Relaxed point defects in ZnMo2O7 (P21)

Each is one defect in a periodic cell, named by the atoms that it adds and removes. Nearby atoms may have rearranged, and its site needn't be the most stable one. Unless it was free, the lattice is the bulk crystal's, which may come from another functional.

V in place of one Zn atom (Mo12O42VZn5, charge -1, atomic moments summing to 3.6 μB), loosely relaxed in HSE06:
60
Lattice="4.9457 0 8.4462 5.2569 -8.8428 0.6955 10.825 0 -6.3597" pbc="T T T"
O 12.545 -4.143 -5.248
O 10.622 -0.341 -4.942
O 13.229 -8.329 -4.132
O 8.991 -3.733 -3.546
Mo 12.815 -3.329 -3.518
V 11.399 -0.03 -3.073
O 12.118 -1.817 -2.967
O 14.324 -3.689 -2.759
O 11.695 -4.424 -2.729
O 9.687 -0.124 -2.314
O 9.348 -6.378 -1.875
Zn 9.91 -4.478 -1.892
O 12.263 -8.267 -1.477
Mo 8.584 -7.877 -1.471
O 14.673 -6.392 -1.253
Zn 15.125 -4.532 -1.124
O 8.247 -3.77 -0.851
Mo 13.793 -7.836 -0.753
O 17.604 -8.167 -0.73
O 5.492 -4.215 -0.721
O 7.307 -6.265 -0.103
O 13.453 -3.809 -0.081
Mo 7.012 -4.588 0.021
O 10.733 -4.418 -0.027
O 8.718 -8.535 0.282
O 12.654 -6.396 0.519
Mo 12.252 -4.731 0.723
O 15.984 -4.455 0.714
O 14.186 -8.633 0.994
O 17.968 -6.375 1.363
Mo 3.437 -0.211 1.369
Mo 17.522 -4.713 1.47
O 3.11 -1.907 1.536
O 19.423 -8.606 1.694
O 6.971 -4.106 1.803
Mo 8.83 -0.259 2.03
O 8.429 -1.933 2.167
O 12.134 -4.32 2.513
O 13.475 -2.053 2.733
Mo 14.025 -0.422 2.714
O 10.214 -8.653 2.79
O 7.437 -8.231 2.944
O 15.6 -8.772 3.522
O 12.841 -8.208 3.53
Mo 7.203 -3.391 3.54
O 6.486 -1.884 3.978
Mo 12.364 -3.538 4.221
O 8.75 -3.653 4.274
O 6.174 -4.494 4.365
Zn 11.194 -8.823 4.549
O 11.64 -2.035 4.65
Zn 11.155 -0.11 4.633
O 4.103 -0.113 4.773
O 11.379 -4.644 5.104
O 9.268 -0.176 5.455
O 8.999 -6.347 5.843
Zn 9.525 -4.45 5.947
O 11.974 -8.063 6.239
Mo 8.333 -7.87 6.328
O 7.863 -3.803 6.941

V in place of one Zn atom (Mo12O42VZn5, charge -2, atomic moments summing to 4.6 μB), loosely relaxed in HSE06:
60
Lattice="4.9457 0 8.4462 5.2569 -8.8428 0.6955 10.825 0 -6.3597" pbc="T T T"
O 12.563 -4.237 -5.277
O 10.624 -0.55 -4.864
O 13.268 -8.392 -4.117
O 8.943 -3.732 -3.572
Mo 12.896 -3.292 -3.543
V 11.467 -0.171 -3.01
O 11.689 -4.437 -2.821
O 14.389 -3.668 -2.754
O 12.092 -1.865 -2.705
O 9.735 -0.107 -2.301
Zn 9.997 -4.448 -1.95
O 9.369 -6.353 -1.821
O 12.293 -8.291 -1.508
Mo 8.59 -7.86 -1.468
O 14.695 -6.38 -1.284
Zn 15.142 -4.526 -1.133
O 8.281 -3.76 -0.887
Mo 13.808 -7.819 -0.777
O 5.513 -4.14 -0.767
O 17.622 -8.25 -0.645
O 7.267 -6.219 -0.115
O 13.475 -3.776 -0.056
Mo 7.024 -4.536 -0.012
O 10.745 -4.355 -0.021
O 8.677 -8.494 0.261
O 12.642 -6.388 0.438
Mo 12.262 -4.721 0.697
O 15.983 -4.54 0.708
O 14.209 -8.592 0.982
O 18.008 -6.449 1.386
Mo 3.335 -0.138 1.403
Mo 17.529 -4.784 1.472
O 2.833 -1.842 1.54
O 19.514 -8.627 1.757
O 6.987 -4.033 1.77
Mo 8.85 -0.214 2.016
O 8.472 -1.895 2.155
O 12.131 -4.399 2.505
O 13.42 -2.108 2.683
Mo 14.056 -0.506 2.742
O 10.083 -8.498 2.892
O 7.281 -8.132 2.998
O 15.611 -8.699 3.515
O 12.834 -8.176 3.485
Mo 7.226 -3.352 3.519
O 6.514 -1.839 3.95
Mo 12.324 -3.565 4.192
O 6.202 -4.455 4.343
O 8.771 -3.633 4.256
Zn 11.164 -8.776 4.531
O 11.585 -2.056 4.596
Zn 11.147 -0.115 4.624
O 4.118 -0.171 4.855
O 11.351 -4.675 5.085
O 9.277 -0.162 5.445
O 9.006 -6.393 5.843
Zn 9.503 -4.483 5.933
O 11.986 -8.022 6.201
Mo 8.35 -7.91 6.382
O 7.862 -3.859 6.933

V in place of one Zn atom (Mo12O42VZn5, charge -3), loosely relaxed in HSE06:
60
Lattice="4.9457 0 8.4462 5.2569 -8.8428 0.6955 10.825 0 -6.3597" pbc="T T T"
O 12.616 -4.177 -5.332
O 10.67 -0.584 -4.788
O 13.301 -8.466 -4.043
Mo 12.917 -3.221 -3.593
O 11.676 -4.361 -2.903
V 11.413 -0.166 -2.912
O 14.402 -3.709 -2.844
O 12.14 -1.845 -2.677
O 9.806 -0.129 -2.221
Zn 9.991 -4.511 -1.989
O 9.424 -6.411 -1.695
O 12.338 -8.458 -1.387
Mo 8.579 -7.913 -1.381
O 14.786 -6.406 -1.329
Zn 15.15 -4.533 -1.183
O 8.266 -3.755 -0.941
O 5.493 -4.081 -0.818
Mo 13.792 -7.741 -0.698
O 17.632 -8.34 -0.609
O 7.208 -6.167 -0.087
O 10.744 -4.254 -0.078
O 13.562 -3.679 -0.132
Mo 6.995 -4.478 -0.043
O 12.688 -6.304 0.227
O 8.498 -8.528 0.346
Mo 12.3 -4.624 0.571
O 15.989 -4.557 0.692
O 14.268 -8.446 1.093
O 18.005 -6.472 1.4
Mo 17.539 -4.795 1.443
O 6.964 -3.929 1.725
O 2.844 -1.774 1.696
O 19.531 -8.649 1.801
Mo 8.866 -0.128 2.095
Mo 8.489 -8.832 2.248
O 8.464 -1.818 2.179
O 12.17 -4.448 2.435
O 13.473 -2.142 2.693
Mo 14.103 -0.541 2.789
O 10.1 -8.63 2.87
O 7.191 -7.96 3.097
O 12.799 -8.11 3.527
Mo 7.243 -3.297 3.491
O 15.591 -8.613 3.67
O 6.561 -1.801 4.021
Mo 12.313 -3.672 4.124
O 8.784 -3.648 4.199
O 6.205 -4.413 4.286
O 11.544 -2.161 4.52
Zn 11.177 -8.755 4.581
Zn 11.186 -0.219 4.727
O 13.878 -3.864 4.817
O 4.137 -0.161 4.847
O 11.32 -4.78 5.023
O 9.283 -0.234 5.584
O 8.971 -6.404 5.84
Zn 9.513 -4.511 5.88
O 11.982 -7.994 6.254
Mo 8.352 -7.929 6.418
O 7.861 -3.892 6.868
